Relaxed structures from a DFT study of MoO(NH2)Cl3 adsorbed on Mo/N-terminated β-Mo2N(001)

They can include metastable forms and reference structures, such as a clean host or a free molecule. Learned potentials proposed many of the starting structures, and made any amorphous part.

A slab (Cl3H2Mo73N37O), relaxed in rev-vdW-DF2 with the first 72 atoms held:
116
Lattice="12.0037 0 0 -3.0009 9.0027 0 0 0 27.5" pbc="T T F"
Mo 1.511 1.5 6
Mo 7.512 1.5 6
Mo -1.49 4.501 6
Mo 4.511 4.501 6
Mo 1.51 7.502 6
Mo 7.512 7.502 6
N 0.01 0 6.094
N 6.012 0 6.094
N 3.011 3.001 6.094
N 9.013 3.001 6.094
N 0.01 6.002 6.094
N 6.012 6.002 6.094
Mo 4.511 1.5 6.189
Mo 10.513 1.5 6.189
Mo 1.511 4.501 6.189
Mo 7.512 4.501 6.189
Mo -1.49 7.502 6.189
Mo 4.511 7.502 6.189
Mo 3.011 0 7.997
Mo 9.013 0 7.997
Mo 0.01 3.001 7.997
Mo 6.012 3.001 7.997
Mo 3.011 6.002 7.997
Mo 9.013 6.002 7.997
N 1.511 1.5 8.091
N 7.512 1.5 8.091
N -1.49 4.501 8.091
N 4.511 4.501 8.091
N 1.51 7.502 8.091
N 7.512 7.502 8.091
Mo 0.01 0 8.185
Mo 6.012 0 8.185
Mo 3.011 3.001 8.185
Mo 9.013 3.001 8.185
Mo 0.01 6.002 8.185
Mo 6.012 6.002 8.185
Mo 4.511 1.5 9.993
Mo 10.513 1.5 9.993
Mo 1.511 4.501 9.993
Mo 7.512 4.501 9.993
Mo -1.49 7.502 9.993
Mo 4.511 7.502 9.993
N 3.011 0 10.088
N 9.013 0 10.088
N 0.01 3.001 10.088
N 6.012 3.001 10.088
N 3.011 6.002 10.088
N 9.013 6.002 10.088
Mo 1.511 1.5 10.182
Mo 7.512 1.5 10.182
Mo -1.49 4.501 10.182
Mo 4.511 4.501 10.182
Mo 1.51 7.502 10.182
Mo 7.512 7.502 10.182
Mo 0.01 0 11.99
Mo 6.012 0 11.99
Mo 3.011 3.001 11.99
Mo 9.013 3.001 11.99
Mo 0.01 6.002 11.99
Mo 6.012 6.002 11.99
N 4.511 1.5 12.084
N 10.513 1.5 12.084
N 1.511 4.501 12.084
N 7.512 4.501 12.084
N -1.49 7.502 12.084
N 4.511 7.502 12.084
Mo 3.011 0 12.178
Mo 9.013 0 12.178
Mo 0.01 3.001 12.178
Mo 6.012 3.001 12.178
Mo 3.011 6.002 12.178
Mo 9.013 6.002 12.178
N 0.003 0.007 14.042
N 3.022 2.991 14.05
N 9.001 3.015 14.049
N 0.011 5.997 14.02
N 6.012 -0.001 14.051
Mo 1.501 1.478 14.13
N 6.012 6.006 14.056
Mo 1.493 7.489 14.124
Mo 7.527 7.522 14.147
Mo 7.505 1.5 14.159
Mo -1.473 4.52 14.152
Mo 4.518 4.494 14.159
Mo 4.54 1.526 14.252
Mo 10.508 1.521 14.258
Mo 1.499 4.487 14.264
Mo 7.476 4.479 14.255
Mo -1.476 7.505 14.253
Mo 4.519 7.514 14.262
Mo 6.049 0.016 16.046
Mo 0.003 3 15.97
Mo 6.014 3.009 15.967
Mo 8.997 2.964 16.036
Mo 3.006 3.05 16.039
Mo 3.024 6.012 15.963
Mo 5.952 5.988 16.049
Mo 6.002 8.996 15.978
Mo 9.031 6.039 16.094
Mo -2.939 8.955 16.131
Mo -0.002 8.99 16.069
N 1.509 1.554 16.223
Mo -0.069 6.06 16.154
N 1.569 7.487 16.222
N 7.441 7.505 16.249
N 10.495 4.447 16.275
N 7.501 1.512 16.356
N 4.51 4.486 16.361
O -0.142 6.118 18.141
N 9.006 6.067 18.205
Mo -1.408 7.447 18.156
Cl 11.792 0.218 18.533
Cl 3.222 0.254 18.484
H 9.294 5.234 18.727
H 8.177 6.454 18.669
Cl -1.473 7.255 20.547

A slab (Cl3H2Mo73N37O), relaxed in rev-vdW-DF2 with the first 72 atoms held:
116
Lattice="12.0037 0 0 -3.0009 9.0027 0 0 0 27.5" pbc="T T F"
Mo 1.511 1.5 6
Mo 7.512 1.5 6
Mo -1.49 4.501 6
Mo 4.511 4.501 6
Mo 1.51 7.502 6
Mo 7.512 7.502 6
N 0.01 0 6.094
N 6.012 0 6.094
N 3.011 3.001 6.094
N 9.013 3.001 6.094
N 0.01 6.002 6.094
N 6.012 6.002 6.094
Mo 4.511 1.5 6.189
Mo 10.513 1.5 6.189
Mo 1.511 4.501 6.189
Mo 7.512 4.501 6.189
Mo -1.49 7.502 6.189
Mo 4.511 7.502 6.189
Mo 3.011 0 7.997
Mo 9.013 0 7.997
Mo 0.01 3.001 7.997
Mo 6.012 3.001 7.997
Mo 3.011 6.002 7.997
Mo 9.013 6.002 7.997
N 1.511 1.5 8.091
N 7.512 1.5 8.091
N -1.49 4.501 8.091
N 4.511 4.501 8.091
N 1.51 7.502 8.091
N 7.512 7.502 8.091
Mo 0.01 0 8.185
Mo 6.012 0 8.185
Mo 3.011 3.001 8.185
Mo 9.013 3.001 8.185
Mo 0.01 6.002 8.185
Mo 6.012 6.002 8.185
Mo 4.511 1.5 9.993
Mo 10.513 1.5 9.993
Mo 1.511 4.501 9.993
Mo 7.512 4.501 9.993
Mo -1.49 7.502 9.993
Mo 4.511 7.502 9.993
N 3.011 0 10.088
N 9.013 0 10.088
N 0.01 3.001 10.088
N 6.012 3.001 10.088
N 3.011 6.002 10.088
N 9.013 6.002 10.088
Mo 1.511 1.5 10.182
Mo 7.512 1.5 10.182
Mo -1.49 4.501 10.182
Mo 4.511 4.501 10.182
Mo 1.51 7.502 10.182
Mo 7.512 7.502 10.182
Mo 0.01 0 11.99
Mo 6.012 0 11.99
Mo 3.011 3.001 11.99
Mo 9.013 3.001 11.99
Mo 0.01 6.002 11.99
Mo 6.012 6.002 11.99
N 4.511 1.5 12.084
N 10.513 1.5 12.084
N 1.511 4.501 12.084
N 7.512 4.501 12.084
N -1.49 7.502 12.084
N 4.511 7.502 12.084
Mo 3.011 0 12.178
Mo 9.013 0 12.178
Mo 0.01 3.001 12.178
Mo 6.012 3.001 12.178
Mo 3.011 6.002 12.178
Mo 9.013 6.002 12.178
N 0.003 0.012 14.039
N 3.024 2.99 14.047
N 0.011 6.001 14.028
Mo 1.492 1.496 14.112
N 8.998 3.02 14.053
N 6.013 6.004 14.055
Mo 1.501 7.473 14.142
Mo 7.533 7.515 14.139
N 3.012 8.999 14.055
Mo 7.504 1.505 14.161
Mo -1.482 4.535 14.159
Mo 4.525 4.489 14.156
Mo -1.489 7.501 14.238
Mo 4.549 1.526 14.257
Mo 10.506 1.526 14.253
Mo 1.504 4.481 14.258
Mo 7.485 4.485 14.26
Mo 4.511 7.502 14.264
Mo 6.05 0.005 16.048
Mo 0.009 2.991 15.961
Mo 3.012 3.046 16.037
Mo 6.008 2.995 15.969
Mo 9.002 2.97 16.042
Mo 3.024 5.998 15.964
Mo 5.97 5.99 16.049
Mo 5.995 8.998 15.97
Mo 9.029 6.03 16.084
Mo -2.955 8.953 16.12
Mo -0.028 8.962 16.053
N 1.513 1.55 16.217
Mo -0.056 6.053 16.152
N 7.444 7.511 16.231
N 10.516 4.447 16.264
N 1.579 7.474 16.256
N 7.502 1.511 16.357
N 4.521 4.486 16.356
O -0.092 8.894 18.052
Mo -1.4 7.632 18.152
N -0.034 6.015 18.256
Cl 11.77 0.252 18.524
Cl 8.816 5.822 18.499
H -0.449 5.213 18.741
H 0.792 6.304 18.79
Cl -1.217 7.59 20.541
